Relaxed surfaces of Ni2ZnGa (Fm-3m)

Miller indices refer to the conventional cell with roughly a = 5.7 Å. A slab's termination, or an adsorbate's site, needn't be the most stable one. Unless it was free, the lattice is the bulk crystal's, which may come from another functional.

A (110) slab (7 Ga, 14 Ni and 7 Zn atoms), relaxed in r2SCAN:
28
Lattice="4.0484 0 0 0 5.7253 0 0 0 26.1252" pbc="T T F"
Zn 0 0 6.852
Ga 0 2.863 6.853
Ni 2.024 1.486 7.119
Ni 2.024 4.24 7.119
Ga 2.024 0 9.007
Ni 0 1.431 9.005
Ni 0 4.295 9.005
Zn 2.024 2.863 9.072
Zn 0 0 11.029
Ni 2.024 1.42 11.035
Ga 0 2.863 11.04
Ni 2.024 4.306 11.035
Ga 2.024 0 13.063
Ni 0 1.427 13.063
Zn 2.024 2.863 13.063
Ni 0 4.299 13.063
Zn 0 0 15.096
Ni 2.024 1.42 15.09
Ga 0 2.863 15.085
Ni 2.024 4.306 15.09
Ga 2.024 0 17.118
Ni 0 1.431 17.12
Zn 2.024 2.863 17.054
Ni 0 4.295 17.12
Ni 2.024 1.486 19.006
Ni 2.024 4.24 19.006
Zn 0 0 19.273
Ga 0 2.863 19.272

A (331) slab (16 Ga, 32 Ni and 16 Zn atoms), relaxed in r2SCAN:
64
Lattice="4.0484 0 0 0 17.6465 0 0 0 24.4878" pbc="T T F"
Zn 0 17.526 7.128
Ga 0 14.76 7.539
Ga 2.024 5.957 7.562
Ni 0 7.227 7.563
Ni 2.024 16.106 7.563
Zn 2.024 3.249 8.114
Ni 0 4.68 8.118
Ni 2.024 13.516 8.117
Zn 0 12.063 8.16
Ni 0 1.917 8.708
Ga 0 9.331 8.74
Ni 2.024 10.728 8.74
Ga 2.024 0.541 8.808
Ni 2.024 7.962 9.146
Ni 0 16.711 9.377
Zn 0 6.523 9.732
Zn 2.024 15.308 9.746
Ni 2.024 5.102 9.97
Ni 0 13.934 9.976
Ga 0 3.75 10.29
Ga 2.024 12.532 10.281
Ni 2.024 2.343 10.55
Ni 0 11.098 10.589
Zn 2.024 9.711 10.913
Zn 0 0.942 10.953
Ni 2.024 17.226 11.22
Ni 0 8.407 11.26
Ga 2.024 6.994 11.54
Ga 0 15.776 11.638
Ni 0 5.607 11.966
Ni 2.024 14.351 11.966
Zn 2.024 4.207 12.248
Zn 0 12.975 12.24
Ni 0 2.831 12.522
Ni 2.024 11.575 12.522
Ga 2.024 1.406 12.85
Ga 0 10.188 12.948
Ni 2.024 8.775 13.227
Ni 0 17.602 13.268
Zn 2.024 16.24 13.535
Zn 0 7.471 13.575
Ni 2.024 6.084 13.899
Ni 0 14.839 13.938
Ga 0 4.65 14.207
Ga 2.024 13.432 14.198
Ni 2.024 3.248 14.512
Ni 0 12.081 14.518
Zn 0 1.874 14.742
Zn 2.024 10.66 14.756
Ni 2.024 0.472 15.111
Ni 0 9.22 15.342
Ni 0 6.454 15.748
Ga 2.024 7.851 15.748
Ga 0 16.641 15.679
Ni 2.024 15.265 15.78
Zn 2.024 5.119 16.328
Ni 0 3.666 16.37
Ni 2.024 12.502 16.369
Zn 0 13.933 16.374
Ni 0 1.077 16.925
Ga 2.024 2.422 16.948
Ni 2.024 9.956 16.925
Ga 0 11.225 16.926
Zn 2.024 17.303 17.36

A (111) slab (10 Ga, 20 Ni and 10 Zn atoms), relaxed in r2SCAN with the first 18 atoms held:
40
Lattice="4.0484 0 0 0 7.012 0 0 0 30.5075" pbc="T T F"
Ni 2.024 1.169 11.948
Ni 0 4.675 11.948
Ga 0 0 12.775
Ga 2.024 3.506 12.775
Ni 0 2.337 13.601
Ni 2.024 5.843 13.601
Zn 2.024 1.169 14.427
Zn 0 4.675 14.427
Ni 0 0 15.254
Ni 2.024 3.506 15.254
Ga 0 2.337 16.08
Ga 2.024 5.843 16.08
Ni 2.024 1.169 16.906
Ni 0 4.675 16.906
Zn 0 0 17.733
Zn 2.024 3.506 17.733
Ni 0 2.337 18.559
Ni 2.024 5.843 18.559
Ni 0 4.693 7.349
Zn 2.024 3.422 7.713
Zn 0 0.056 7.772
Ni 2.024 5.803 8.603
Ni 0 2.385 8.729
Ga 2.024 1.161 9.285
Ga 0 4.696 9.583
Ni 0 0.058 10.281
Ni 2.024 3.46 10.331
Zn 2.024 5.857 11.088
Zn 0 2.334 11.153
Ga 2.024 1.156 19.411
Ga 0 4.676 19.389
Ni 2.024 3.549 20.183
Ni 0 6.954 20.221
Zn 0 2.33 20.922
Zn 2.024 5.839 21.211
Ni 2.024 1.208 21.882
Ni 0 4.632 21.873
Ga 0 7.005 22.684
Ga 2.024 3.543 22.773
Ni 0 2.324 23.201

A (211) slab (9 Ga, 18 Ni and 9 Zn atoms), relaxed in r2SCAN:
36
Lattice="4.0484 0 0 0 9.9165 0 0 0 23.3294" pbc="T T F"
Zn 0 9.903 7.009
Ga 0 4.957 7.067
Ni 0 2.564 7.247
Ni 0 7.479 7.2
Ga 2.024 1.576 7.989
Zn 2.024 6.518 7.976
Ni 2.024 4.028 8.14
Ni 2.024 8.992 8.129
Ni 0 0.858 9.31
Zn 0 3.335 9.441
Ni 0 5.802 9.358
Ga 0 8.273 9.37
Ni 2.024 2.434 10.499
Ga 2.024 4.929 10.484
Ni 2.024 7.387 10.471
Zn 2.024 9.899 10.455
Ni 0 9.085 11.62
Ga 0 1.653 11.665
Ni 0 4.137 11.709
Zn 0 6.611 11.665
Ni 2.024 0.872 12.83
Ga 2.024 8.293 12.845
Zn 2.024 3.323 12.874
Ni 2.024 5.835 12.858
Zn 0 9.887 13.889
Ni 0 2.447 14.019
Ga 0 4.949 13.959
Ni 0 7.42 13.971
Ni 2.024 4.23 15.201
Ni 2.024 9.194 15.189
Ga 2.024 1.73 15.34
Zn 2.024 6.704 15.353
Ni 0 0.741 16.083
Ni 0 5.743 16.129
Zn 0 3.319 16.321
Ga 0 8.265 16.263
